Relaxed surfaces of NiRh3 (Pm-3m)

Miller indices refer to the conventional cell with roughly a = 3.7 Å. A slab's termination, or an adsorbate's site, needn't be the most stable one. Unless it was free, the lattice is the bulk crystal's, which may come from another functional.

A (111) slab (5 Ni and 15 Rh atoms, net moment 16 μB), relaxed in r2SCAN:
20
Lattice="5.2973 0 0 2.6487 4.5876 0 0 0 22.9905" pbc="T T F"
Ni 0 0 7.245
Rh 3.983 2.3 7.199
Rh 6.612 2.3 7.199
Rh 5.297 4.576 7.199
Rh 1.328 0.767 9.33
Rh 3.969 0.767 9.33
Rh 2.649 3.054 9.33
Ni 5.297 3.058 9.334
Ni 2.649 1.529 11.495
Rh 5.297 1.529 11.495
Rh 3.973 3.823 11.495
Rh 6.622 3.823 11.495
Ni 0 0 13.656
Rh 2.649 0.005 13.661
Rh 1.328 2.291 13.661
Rh 3.969 2.291 13.661
Ni 5.297 3.058 15.745
Rh 1.314 0.759 15.791
Rh 3.983 0.759 15.791
Rh 2.649 3.07 15.791

A (110) slab (4 Ni and 12 Rh atoms, net moment 12.1 μB), relaxed in r2SCAN with the first 8 atoms held:
16
Lattice="3.7458 0 0 0 5.2973 0 0 0 23.6103" pbc="T T F"
Rh 1.873 1.324 9.819
Rh 1.873 3.973 9.819
Ni 0 0 11.143
Rh 0 2.649 11.143
Rh 1.873 1.324 12.467
Rh 1.873 3.973 12.467
Rh 0 0 13.792
Ni 0 2.649 13.792
Rh 1.873 1.367 7.252
Rh 1.873 3.93 7.252
Rh 0 0 8.426
Ni 0 2.649 8.464
Rh 1.873 1.329 15.182
Rh 1.873 3.968 15.182
Ni 0 0 16.268
Rh 0 2.649 16.348

A (221) slab (18 Ni and 54 Rh atoms, net moment 54.7 μB), relaxed in r2SCAN:
72
Lattice="5.2973 0 0 0 15.8919 0 0 0 25.5773" pbc="T T F"
Rh 1.36 1.27 7.277
Rh 3.937 1.27 7.277
Rh 2.649 7.013 7.898
Rh 0 15.005 7.857
Ni 2.649 15.036 7.891
Ni 0 6.972 7.979
Rh 1.311 12.826 8.446
Rh 3.987 12.826 8.446
Rh 1.355 4.849 8.468
Rh 3.942 4.849 8.468
Rh 0 2.674 8.997
Rh 2.649 10.609 9.041
Ni 2.649 2.638 9.062
Ni 0 10.616 9.087
Rh 1.324 8.438 9.597
Rh 3.974 8.438 9.597
Rh 1.317 0.455 9.71
Rh 3.98 0.455 9.71
Rh 0 6.169 10.296
Ni 2.649 6.167 10.276
Ni 0 14.123 10.312
Rh 2.649 14.121 10.312
Rh 1.319 3.942 10.943
Rh 3.978 3.942 10.943
Rh 1.328 11.912 10.893
Rh 3.969 11.912 10.893
Rh 0 9.698 11.53
Ni 2.649 9.715 11.531
Ni 0 1.765 11.57
Rh 2.649 1.751 11.572
Rh 1.324 7.502 12.135
Rh 3.973 7.502 12.135
Rh 1.324 15.44 12.181
Rh 3.973 15.44 12.181
Ni 0 5.297 12.789
Rh 2.649 5.297 12.789
Rh 0 13.243 12.789
Ni 2.649 13.243 12.789
Rh 1.324 3.093 13.443
Rh 3.973 3.093 13.443
Rh 1.324 11.047 13.396
Rh 3.973 11.047 13.396
Rh 0 0.896 14.047
Ni 2.649 0.879 14.046
Ni 0 8.83 14.008
Rh 2.649 8.844 14.005
Rh 1.319 6.652 14.634
Rh 3.978 6.652 14.634
Rh 1.328 14.574 14.684
Rh 3.969 14.574 14.684
Rh 0 4.426 15.281
Ni 2.649 4.428 15.302
Ni 0 12.363 15.265
Rh 2.649 12.366 15.265
Rh 1.317 10.139 15.867
Rh 3.98 10.139 15.867
Rh 1.324 2.157 15.98
Rh 3.974 2.157 15.98
Ni 2.649 7.957 16.515
Ni 0 15.871 16.49
Rh 2.649 15.877 16.536
Rh 0 7.921 16.58
Rh 1.355 5.745 17.109
Rh 3.942 5.745 17.109
Rh 1.311 13.661 17.132
Rh 3.987 13.661 17.132
Ni 0 3.623 17.598
Rh 2.649 3.581 17.679
Rh 0 11.481 17.72
Ni 2.649 11.451 17.687
Rh 1.36 9.325 18.3
Rh 3.937 9.325 18.3

A (100) slab (3 Ni and 9 Rh atoms, net moment 9.3 μB), relaxed in r2SCAN with the first 4 atoms held:
12
Lattice="3.7458 0 0 0 3.7458 0 0 0 23.7044" pbc="T T F"
Ni 0 0 10.916
Rh 1.873 1.873 10.916
Rh 1.873 0 12.789
Rh 0 1.873 12.789
Rh 1.873 1.873 7.158
Ni 0 0 7.323
Rh 1.873 0 9.023
Rh 0 1.873 9.023
Ni 0 0 14.671
Rh 1.873 1.873 14.67
Rh 1.873 0 16.488
Rh 0 1.873 16.488
